Relaxed structures from a DFT study of a Si vacancy near the interface of pseudomorphic Si0.5Ge0.5 on Si(001)

They can include metastable forms and reference structures, such as a clean host or a free molecule. Learned potentials proposed many of the starting structures, and made any amorphous part.

A periodic cell (Ge60Si179, charge -3, net moment 1 μB), relaxed in r2SCAN:
239
Lattice="12.174 0 0 0 12.174 0 0 0 33.1968" pbc="T T T"
Ge 7.907 0.598 0.7
Si 11.586 1.821 0.684
Si 3.041 3.025 0.739
Si 6.671 4.269 0.681
Ge 10.343 5.474 0.678
Ge 1.83 6.674 0.727
Si 5.464 7.969 0.697
Ge 9.116 9.166 0.71
Ge 0.626 10.315 0.709
Si 4.266 11.576 0.734
Ge 0.025 0.029 2.126
Si 3.651 1.215 2.125
Ge 7.248 2.458 2.122
Ge 10.994 3.633 2.114
Si 2.41 4.822 2.126
Ge 6.071 6.115 2.066
Ge 9.782 7.323 2.144
Si 1.225 8.505 2.139
Si 4.891 9.77 2.108
Si 8.48 10.967 2.138
Si 1.861 0.634 3.533
Si 5.44 1.808 3.534
Ge 9.121 3.059 3.54
Si 0.621 4.274 3.538
Ge 4.223 5.492 3.518
Ge 7.892 6.747 3.543
Si 11.631 7.896 3.535
Ge 3.053 9.167 3.526
Si 6.678 10.379 3.524
Ge 10.315 11.572 3.523
Si 6.078 0.017 4.918
Si 0.017 6.084 4.908
Si 3.641 7.326 4.922
Si 7.279 8.584 4.915
Ge 10.989 9.719 4.925
Si 2.464 11.025 4.923
Ge 9.721 1.23 5.009
Ge 1.221 2.451 4.966
Ge 4.859 3.639 4.964
Ge 8.49 4.894 4.986
Si 7.844 0.644 6.349
Ge 1.835 6.69 6.336
Ge 5.465 7.935 6.314
Ge 9.113 9.12 6.343
Si 4.263 11.625 6.299
Si 11.569 1.844 6.398
Si 3.033 3.09 6.394
Si 6.678 4.251 6.381
Ge 10.384 5.51 6.372
Ge 0.641 10.448 6.353
Si 7.259 2.445 7.741
Si 10.982 3.657 7.748
Ge 4.845 9.812 7.731
Ge 8.544 11.019 7.747
Si 0.003 0.068 7.809
Ge 3.655 1.246 7.769
Si 2.463 4.891 7.782
Ge 6.077 6.089 7.784
Si 9.709 7.316 7.785
Ge 1.194 8.557 7.764
Ge 9.121 3.055 9.108
Si 1.817 0.654 9.185
Si 5.48 1.904 9.173
Ge 0.619 4.277 9.179
Si 4.243 5.5 9.196
Si 7.913 6.74 9.16
Ge 11.511 7.954 9.21
Ge 3.022 9.193 9.212
Ge 6.694 10.409 9.18
Si 10.373 11.588 9.168
Ge 8.509 4.914 10.548
Ge 6.105 0.105 10.607
Ge 9.729 1.22 10.582
Si 1.258 2.452 10.589
Si 4.835 3.687 10.565
Si 0.029 6.125 10.577
Ge 3.67 7.332 10.641
Ge 7.312 8.55 10.61
Si 10.899 9.803 10.596
Si 2.387 11.036 10.576
Si 7.926 0.67 12.049
Ge 11.603 1.845 11.993
Si 3.045 3.088 11.975
Ge 6.665 4.267 11.994
Ge 10.373 5.543 11.967
Si 1.808 6.688 11.99
Si 5.502 7.98 12.047
Si 9.109 9.256 12.02
Ge 0.562 10.423 11.987
Ge 4.212 11.638 11.98
Si 3.641 1.295 13.363
Si 7.333 2.473 13.424
Ge 10.95 3.696 13.418
Si 2.426 4.891 13.375
Ge 6.061 6.138 13.443
Ge 9.686 7.392 13.39
Ge 1.206 8.53 13.373
Si 8.55 11.059 13.44
Si 12.112 0.034 13.452
Ge 4.935 9.844 13.457
Ge 1.826 0.647 14.751
Ge 5.464 1.849 14.797
Si 9.13 3.081 14.808
Si 0.633 4.303 14.77
Si 4.206 5.488 14.8
Si 7.907 6.733 14.829
Ge 11.521 8.01 14.846
Ge 3.066 9.115 14.814
Si 10.297 11.707 14.872
Ge 6.76 10.59 14.965
Ge 1.22 2.488 16.201
Si 4.877 3.707 16.163
Si 8.491 4.887 16.16
Ge 12.164 6.098 16.203
Si 3.656 7.274 16.204
Ge 7.317 8.578 16.231
Si 10.894 9.866 16.22
Ge 2.432 10.977 16.213
Ge 9.482 1.295 16.378
Si 6.173 0.292 16.483
Si 11.521 1.854 17.525
Si 6.773 4.003 17.517
Si 3.101 3.038 17.559
Si 10.291 5.494 17.562
Si 1.846 6.696 17.581
Si 5.485 7.829 17.576
Si 9.091 9.331 17.642
Si 0.564 10.381 17.579
Si 4.293 11.566 17.575
Si 7.457 1.616 18.346
Si 12.127 0.034 18.922
Si 3.645 1.186 18.941
Si 10.925 3.646 18.916
Si 2.451 4.847 18.918
Si 6.139 5.923 18.854
Si 9.714 7.38 18.894
Si 1.207 8.531 18.913
Si 4.891 9.7 18.917
Si 8.396 11.264 18.937
Si 5.627 1.699 20.094
Si 9.032 2.819 20.056
Si 7.919 6.627 20.235
Si 1.801 0.593 20.268
Si 0.603 4.237 20.255
Si 4.307 5.415 20.251
Si 11.561 7.888 20.267
Si 3.052 9.109 20.264
Si 6.723 10.3 20.283
Si 10.312 11.538 20.279
Si 4.952 3.531 21.518
Si 8.515 4.711 21.485
Si 9.749 1.2 21.616
Si 1.216 2.415 21.626
Si 0.001 6.053 21.616
Si 3.67 7.256 21.602
Si 7.304 8.449 21.613
Si 10.956 9.713 21.62
Si 2.431 10.935 21.625
Si 6.068 12.123 21.616
Si 3.098 2.994 22.922
Si 6.715 4.203 22.927
Si 10.319 5.389 22.909
Si 7.913 0.567 22.961
Si 11.566 1.802 22.986
Si 1.838 6.658 22.967
Si 5.482 7.868 22.98
Si 9.129 9.079 22.97
Si 0.608 10.314 22.982
Si 4.258 11.534 22.989
Si 3.653 1.19 24.337
Si 7.312 2.395 24.323
Si 10.96 3.625 24.337
Si 2.467 4.819 24.305
Si 6.097 6.026 24.312
Si 9.734 7.231 24.299
Si 1.227 8.483 24.334
Si 4.87 9.7 24.337
Si 8.521 10.917 24.328
Si 0.001 12.145 24.341
Si 1.828 0.588 25.7
Si 5.485 1.799 25.693
Si 9.133 3.011 25.696
Si 0.628 4.234 25.679
Si 4.274 5.438 25.688
Si 7.916 6.651 25.684
Si 11.561 7.863 25.675
Si 3.047 9.097 25.701
Si 6.697 10.314 25.696
Si 10.345 11.531 25.696
Si 10.957 9.698 27.048
Si 9.741 1.187 27.062
Si 1.22 2.416 27.06
Si 4.876 3.62 27.063
Si 8.525 4.835 27.062
Si 0.014 6.057 27.054
Si 3.66 7.267 27.053
Si 7.309 8.483 27.051
Si 2.44 10.933 27.056
Si 6.089 12.145 27.056
Si 7.91 0.587 28.424
Si 11.569 1.808 28.423
Si 3.046 3.026 28.426
Si 6.699 4.235 28.43
Si 10.355 5.453 28.419
Si 1.833 6.678 28.424
Si 5.481 7.882 28.417
Si 9.13 9.105 28.42
Si 0.61 10.327 28.412
Si 4.262 11.546 28.422
Si 3.652 1.2 29.789
Si 7.301 2.409 29.797
Si 10.961 3.632 29.792
Si 2.442 4.856 29.792
Si 6.085 6.063 29.791
Si 9.738 7.281 29.785
Si 1.224 8.513 29.785
Si 4.873 9.714 29.776
Si 8.522 10.938 29.787
Si 0.012 12.157 29.784
Si 11.565 7.908 31.14
Si 6.687 10.338 31.146
Si 10.356 11.562 31.142
Si 1.835 0.594 31.164
Si 5.466 1.817 31.163
Si 9.131 3.027 31.154
Si 0.619 4.244 31.154
Si 4.261 5.47 31.169
Si 7.904 6.685 31.154
Si 3.052 9.124 31.152
Si 9.768 1.212 32.518
Si 1.236 2.427 32.532
Si 4.847 3.639 32.54
Si 8.487 4.847 32.507
Si 0.007 6.084 32.487
Si 3.67 7.312 32.524
Si 7.281 8.515 32.512
Si 10.958 9.739 32.495
Si 2.474 10.951 32.528
Si 6.057 12.156 32.514

A periodic cell (Ge60Si179, charge -3, net moment 1 μB), relaxed in r2SCAN:
239
Lattice="12.174 0 0 0 12.174 0 0 0 33.1968" pbc="T T T"
Ge 7.909 0.594 0.7
Si 11.588 1.818 0.683
Si 3.042 3.021 0.738
Si 6.67 4.266 0.679
Ge 10.342 5.471 0.675
Ge 1.831 6.67 0.726
Si 5.465 7.965 0.699
Ge 9.117 9.161 0.711
Ge 0.628 10.311 0.709
Si 4.268 11.573 0.735
Ge 0.025 0.018 2.124
Si 3.652 1.205 2.124
Ge 7.25 2.45 2.119
Ge 10.996 3.626 2.112
Si 2.415 4.812 2.124
Ge 6.077 6.107 2.067
Ge 9.788 7.314 2.144
Si 1.229 8.495 2.139
Si 4.895 9.761 2.109
Si 8.482 10.958 2.14
Si 1.866 0.603 3.53
Si 5.448 1.78 3.53
Ge 9.13 3.03 3.537
Si 0.63 4.247 3.536
Ge 4.233 5.465 3.515
Ge 7.906 6.717 3.545
Si 11.641 7.869 3.537
Ge 3.062 9.139 3.527
Si 6.688 10.35 3.527
Ge 10.323 11.544 3.525
Si 0.032 6.051 4.909
Si 3.655 7.292 4.921
Si 7.295 8.548 4.916
Ge 10.998 9.686 4.929
Si 2.47 10.99 4.925
Si 6.086 12.159 4.916
Ge 9.729 1.198 5.009
Ge 1.227 2.414 4.961
Ge 4.869 3.605 4.96
Ge 8.507 4.858 4.987
Si 7.857 0.593 6.348
Ge 1.856 6.64 6.337
Ge 5.486 7.88 6.312
Si 4.276 11.577 6.296
Si 11.583 1.795 6.397
Si 3.045 3.034 6.383
Si 6.696 4.197 6.374
Ge 10.409 5.453 6.377
Ge 9.13 9.065 6.351
Ge 0.654 10.395 6.361
Si 7.275 2.391 7.739
Ge 4.868 9.756 7.72
Ge 8.56 10.965 7.749
Si 0.017 0.016 7.81
Ge 3.669 1.194 7.765
Si 11.008 3.598 7.761
Si 2.478 4.824 7.772
Ge 6.097 6.024 7.78
Si 9.73 7.249 7.791
Ge 1.212 8.496 7.77
Ge 9.141 2.983 9.108
Si 1.834 0.595 9.184
Si 5.5 1.832 9.17
Ge 0.657 4.203 9.195
Si 4.264 5.404 9.181
Si 7.935 6.653 9.162
Ge 11.538 7.861 9.22
Ge 3.055 9.125 9.201
Ge 6.713 10.339 9.179
Si 10.394 11.517 9.169
Ge 6.128 0.034 10.606
Ge 9.753 1.15 10.583
Si 1.306 2.381 10.62
Si 4.86 3.599 10.576
Ge 8.527 4.825 10.565
Si 0.045 6.027 10.609
Ge 3.676 7.229 10.6
Ge 7.33 8.464 10.594
Si 10.929 9.718 10.584
Si 2.424 10.973 10.554
Si 7.955 0.576 12.048
Ge 11.627 1.78 11.993
Si 3.108 2.988 12.027
Ge 6.69 4.152 12.016
Ge 10.383 5.424 12.004
Si 1.845 6.598 11.994
Si 5.504 7.844 11.993
Si 9.138 9.147 11.995
Ge 0.611 10.333 11.951
Ge 4.231 11.574 11.98
Si 2.464 4.808 13.394
Ge 6.075 6.032 13.433
Ge 9.701 7.292 13.395
Ge 1.229 8.449 13.358
Ge 4.901 9.693 13.354
Si 8.582 10.942 13.402
Si 0.007 12.124 13.392
Si 3.74 1.2 13.452
Si 7.37 2.353 13.462
Ge 10.949 3.573 13.488
Ge 1.846 0.597 14.753
Si 0.653 4.247 14.777
Si 4.25 5.389 14.831
Si 7.922 6.587 14.821
Ge 11.548 7.932 14.823
Ge 3.073 9.049 14.808
Ge 6.731 10.339 14.798
Si 10.387 11.577 14.777
Ge 5.61 1.675 14.949
Si 9.13 2.901 14.915
Ge 1.239 2.451 16.205
Si 4.928 3.597 16.218
Si 8.529 4.778 16.198
Ge 0.009 6.05 16.198
Si 3.674 7.213 16.207
Ge 7.346 8.445 16.185
Si 10.915 9.781 16.177
Ge 2.435 10.931 16.209
Ge 9.594 1.004 16.395
Si 6.315 12.005 16.465
Si 11.535 1.849 17.538
Si 3.101 3.032 17.579
Si 6.764 4.083 17.606
Si 10.293 5.528 17.568
Si 1.843 6.696 17.581
Si 5.482 7.846 17.568
Si 9.041 9.423 17.557
Si 0.547 10.378 17.563
Si 4.297 11.524 17.563
Si 8.165 11.751 18.337
Si 9.681 7.464 18.844
Si 12.142 0.054 18.925
Si 3.687 1.194 18.929
Si 7.4 2.129 18.93
Si 10.917 3.68 18.915
Si 2.446 4.861 18.928
Si 6.119 5.996 18.904
Si 1.187 8.544 18.903
Si 4.856 9.702 18.928
Si 6.742 10.537 20.073
Si 10.138 11.704 20.057
Si 7.906 6.765 20.236
Si 11.51 7.968 20.24
Si 1.821 0.63 20.259
Si 5.497 1.855 20.291
Si 9.087 3.076 20.278
Si 0.584 4.286 20.259
Si 4.268 5.488 20.279
Si 3.012 9.144 20.267
Si 7.297 8.666 21.497
Si 10.85 9.868 21.487
Si 6.049 0.008 21.619
Si 9.734 1.255 21.614
Si 1.203 2.459 21.622
Si 4.858 3.672 21.639
Si 8.512 4.933 21.604
Si 12.146 6.134 21.602
Si 3.639 7.328 21.618
Si 2.411 10.981 21.623
Si 5.492 7.995 22.914
Si 9.105 9.188 22.921
Si 0.527 10.398 22.91
Si 7.893 0.638 22.959
Si 11.549 1.854 22.983
Si 3.024 3.075 22.987
Si 6.692 4.308 22.974
Si 10.333 5.516 22.976
Si 1.803 6.728 22.969
Si 4.235 11.59 22.989
Si 12.155 0.026 24.334
Si 3.631 1.246 24.343
Si 7.295 2.466 24.327
Si 10.944 3.687 24.337
Si 2.41 4.905 24.339
Si 6.081 6.154 24.302
Si 9.719 7.36 24.307
Si 1.169 8.573 24.297
Si 4.851 9.765 24.334
Si 8.503 10.989 24.324
Si 1.807 0.633 25.701
Si 5.468 1.857 25.692
Si 9.118 3.069 25.697
Si 0.591 4.294 25.707
Si 4.253 5.524 25.675
Si 7.904 6.735 25.683
Si 11.542 7.95 25.686
Si 3.009 9.159 25.673
Si 6.682 10.373 25.692
Si 10.328 11.589 25.696
Si 4.861 3.689 27.046
Si 3.624 7.334 27.045
Si 6.075 0.026 27.055
Si 9.728 1.241 27.063
Si 1.202 2.462 27.062
Si 8.508 4.9 27.051
Si 12.154 6.123 27.059
Si 7.291 8.548 27.058
Si 10.941 9.767 27.064
Si 2.423 10.98 27.055
Si 7.9 0.627 28.423
Si 11.557 1.845 28.427
Si 3.038 3.07 28.416
Si 6.686 4.28 28.42
Si 10.333 5.499 28.423
Si 1.812 6.72 28.423
Si 5.458 7.929 28.41
Si 9.116 9.15 28.428
Si 0.602 10.371 28.421
Si 4.251 11.584 28.418
Si 0.004 0.021 29.791
Si 3.644 1.237 29.782
Si 7.29 2.448 29.79
Si 10.948 3.67 29.79
Si 2.429 4.891 29.786
Si 6.067 6.101 29.782
Si 9.72 7.319 29.791
Si 1.211 8.548 29.789
Si 4.86 9.752 29.776
Si 8.511 10.978 29.793
Si 11.556 7.927 31.142
Si 6.679 10.358 31.147
Si 10.351 11.582 31.146
Si 1.834 0.618 31.163
Si 5.462 1.837 31.159
Si 9.123 3.047 31.151
Si 0.612 4.263 31.151
Si 4.253 5.489 31.164
Si 7.89 6.706 31.152
Si 3.045 9.143 31.154
Si 9.763 1.229 32.518
Si 1.232 2.442 32.531
Si 4.842 3.653 32.536
Si 8.479 4.863 32.503
Si 0.002 6.097 32.487
Si 3.666 7.324 32.523
Si 7.274 8.531 32.513
Si 10.953 9.753 32.498
Si 2.471 10.967 32.528
Si 6.053 12.172 32.514

A periodic cell (Ge60Si179, charge -2), relaxed in r2SCAN:
239
Lattice="12.174 0 0 0 12.174 0 0 0 33.1968" pbc="T T T"
Ge 7.906 0.599 0.7
Si 11.586 1.82 0.686
Si 3.041 3.026 0.74
Si 6.671 4.269 0.683
Ge 10.343 5.475 0.679
Ge 1.831 6.674 0.726
Si 5.464 7.967 0.697
Ge 9.116 9.165 0.71
Ge 0.626 10.315 0.71
Si 4.265 11.575 0.734
Ge 0.025 0.029 2.126
Si 3.652 1.216 2.124
Ge 7.25 2.46 2.122
Ge 10.994 3.634 2.114
Si 2.412 4.824 2.126
Ge 6.072 6.116 2.067
Ge 9.783 7.323 2.143
Si 1.226 8.504 2.137
Si 4.891 9.769 2.108
Si 8.48 10.968 2.138
Si 1.861 0.633 3.532
Si 5.441 1.809 3.535
Ge 9.123 3.059 3.54
Si 0.622 4.274 3.538
Ge 4.224 5.493 3.518
Ge 7.893 6.746 3.543
Si 11.632 7.896 3.534
Ge 3.053 9.165 3.524
Si 6.679 10.379 3.524
Ge 10.315 11.572 3.524
Si 6.079 0.018 4.918
Si 0.019 6.085 4.909
Si 3.643 7.326 4.923
Si 7.279 8.583 4.915
Ge 10.99 9.719 4.926
Si 2.465 11.025 4.923
Ge 9.722 1.23 5.009
Ge 1.224 2.451 4.966
Ge 4.86 3.64 4.965
Ge 8.492 4.894 4.985
Si 7.845 0.645 6.349
Ge 1.836 6.69 6.337
Ge 5.465 7.935 6.315
Ge 9.114 9.12 6.342
Si 4.263 11.625 6.299
Si 11.571 1.843 6.396
Si 3.035 3.09 6.394
Si 6.68 4.252 6.38
Ge 10.386 5.509 6.372
Ge 0.642 10.447 6.353
Si 7.261 2.447 7.742
Si 10.984 3.657 7.748
Ge 4.845 9.812 7.731
Ge 8.545 11.018 7.747
Si 0.004 0.068 7.807
Ge 3.657 1.246 7.769
Si 2.465 4.891 7.782
Ge 6.079 6.09 7.784
Si 9.711 7.316 7.784
Ge 1.196 8.557 7.765
Ge 9.124 3.055 9.109
Si 1.818 0.653 9.185
Si 5.482 1.904 9.173
Ge 0.621 4.277 9.178
Si 4.245 5.501 9.196
Si 7.915 6.74 9.16
Ge 11.513 7.953 9.209
Ge 3.023 9.193 9.213
Ge 6.695 10.409 9.18
Si 10.374 11.589 9.167
Ge 8.511 4.915 10.548
Ge 6.106 0.105 10.607
Ge 9.73 1.22 10.582
Si 1.26 2.452 10.589
Si 4.837 3.687 10.565
Si 0.03 6.125 10.576
Ge 3.671 7.332 10.641
Ge 7.314 8.55 10.609
Si 10.901 9.804 10.595
Si 2.388 11.036 10.577
Si 7.927 0.67 12.048
Ge 11.604 1.845 11.992
Si 3.046 3.088 11.975
Ge 6.667 4.267 11.993
Ge 10.374 5.543 11.968
Si 1.809 6.688 11.99
Si 5.503 7.98 12.046
Si 9.111 9.255 12.019
Ge 0.562 10.423 11.988
Ge 4.213 11.637 11.98
Si 3.642 1.295 13.363
Si 7.333 2.473 13.423
Ge 10.952 3.696 13.418
Si 2.427 4.891 13.375
Ge 6.062 6.139 13.443
Ge 9.687 7.392 13.389
Ge 1.206 8.531 13.373
Si 8.551 11.059 13.44
Si 12.112 0.035 13.453
Ge 4.935 9.844 13.456
Ge 1.826 0.647 14.751
Ge 5.463 1.849 14.796
Si 9.131 3.081 14.807
Si 0.634 4.303 14.77
Si 4.207 5.488 14.8
Si 7.908 6.733 14.829
Ge 11.521 8.01 14.846
Ge 3.066 9.115 14.814
Si 10.296 11.707 14.873
Ge 6.76 10.588 14.964
Ge 1.221 2.488 16.2
Si 4.877 3.706 16.163
Si 8.492 4.888 16.16
Ge 12.164 6.098 16.203
Si 3.656 7.274 16.204
Ge 7.317 8.578 16.231
Si 10.895 9.866 16.22
Ge 2.432 10.977 16.212
Ge 9.483 1.297 16.379
Si 6.171 0.289 16.479
Si 11.522 1.855 17.526
Si 6.774 4.001 17.516
Si 3.101 3.038 17.559
Si 10.291 5.494 17.561
Si 1.846 6.696 17.581
Si 5.485 7.828 17.576
Si 9.091 9.331 17.641
Si 0.565 10.38 17.579
Si 4.293 11.565 17.575
Si 7.461 1.611 18.342
Si 12.127 0.034 18.922
Si 3.645 1.186 18.941
Si 10.924 3.647 18.917
Si 2.451 4.846 18.919
Si 6.14 5.921 18.854
Si 9.713 7.38 18.894
Si 1.206 8.531 18.913
Si 4.891 9.699 18.917
Si 8.396 11.264 18.939
Si 5.628 1.697 20.092
Si 9.03 2.819 20.055
Si 7.918 6.627 20.235
Si 1.801 0.593 20.268
Si 0.602 4.237 20.254
Si 4.306 5.414 20.251
Si 11.56 7.888 20.267
Si 3.051 9.108 20.264
Si 6.721 10.3 20.284
Si 10.312 11.539 20.28
Si 4.952 3.53 21.517
Si 8.514 4.711 21.485
Si 9.748 1.201 21.617
Si 1.215 2.415 21.626
Si 0 6.053 21.616
Si 3.669 7.256 21.602
Si 7.303 8.449 21.612
Si 10.954 9.713 21.62
Si 2.43 10.935 21.625
Si 6.066 12.124 21.616
Si 3.097 2.994 22.921
Si 6.714 4.202 22.928
Si 10.318 5.389 22.91
Si 7.911 0.567 22.961
Si 11.564 1.802 22.987
Si 1.837 6.657 22.967
Si 5.481 7.868 22.98
Si 9.127 9.079 22.97
Si 0.606 10.314 22.982
Si 4.256 11.534 22.989
Si 3.651 1.19 24.337
Si 7.311 2.395 24.324
Si 10.958 3.625 24.337
Si 2.466 4.819 24.305
Si 6.096 6.026 24.313
Si 9.733 7.231 24.299
Si 1.225 8.483 24.334
Si 4.868 9.7 24.337
Si 8.519 10.917 24.328
Si 0 12.145 24.341
Si 1.825 0.588 25.701
Si 5.483 1.799 25.693
Si 9.131 3.01 25.696
Si 0.626 4.234 25.679
Si 4.272 5.437 25.688
Si 7.915 6.651 25.684
Si 11.559 7.863 25.676
Si 3.045 9.097 25.701
Si 6.695 10.314 25.696
Si 10.343 11.531 25.696
Si 10.954 9.699 27.048
Si 9.74 1.187 27.063
Si 1.218 2.416 27.06
Si 4.875 3.62 27.063
Si 8.524 4.836 27.062
Si 0.012 6.057 27.054
Si 3.658 7.268 27.053
Si 7.307 8.484 27.051
Si 2.439 10.933 27.056
Si 6.088 12.146 27.056
Si 7.908 0.587 28.425
Si 11.567 1.808 28.425
Si 3.045 3.026 28.426
Si 6.697 4.235 28.43
Si 10.354 5.453 28.42
Si 1.831 6.677 28.424
Si 5.48 7.882 28.416
Si 9.127 9.105 28.421
Si 0.609 10.326 28.412
Si 4.261 11.545 28.422
Si 3.651 1.2 29.788
Si 7.3 2.409 29.798
Si 10.961 3.633 29.793
Si 2.442 4.856 29.792
Si 6.084 6.064 29.79
Si 9.737 7.282 29.785
Si 1.223 8.513 29.784
Si 4.872 9.715 29.775
Si 8.521 10.939 29.788
Si 0.011 12.156 29.784
Si 11.563 7.908 31.14
Si 6.686 10.337 31.146
Si 10.355 11.562 31.142
Si 1.834 0.594 31.164
Si 5.464 1.818 31.163
Si 9.13 3.027 31.154
Si 0.619 4.244 31.154
Si 4.261 5.47 31.168
Si 7.903 6.684 31.153
Si 3.051 9.124 31.151
Si 9.767 1.213 32.519
Si 1.236 2.426 32.533
Si 4.847 3.641 32.54
Si 8.487 4.848 32.508
Si 0.007 6.085 32.489
Si 3.669 7.313 32.523
Si 7.281 8.516 32.513
Si 10.958 9.739 32.498
Si 2.474 10.951 32.529
Si 6.058 12.157 32.515
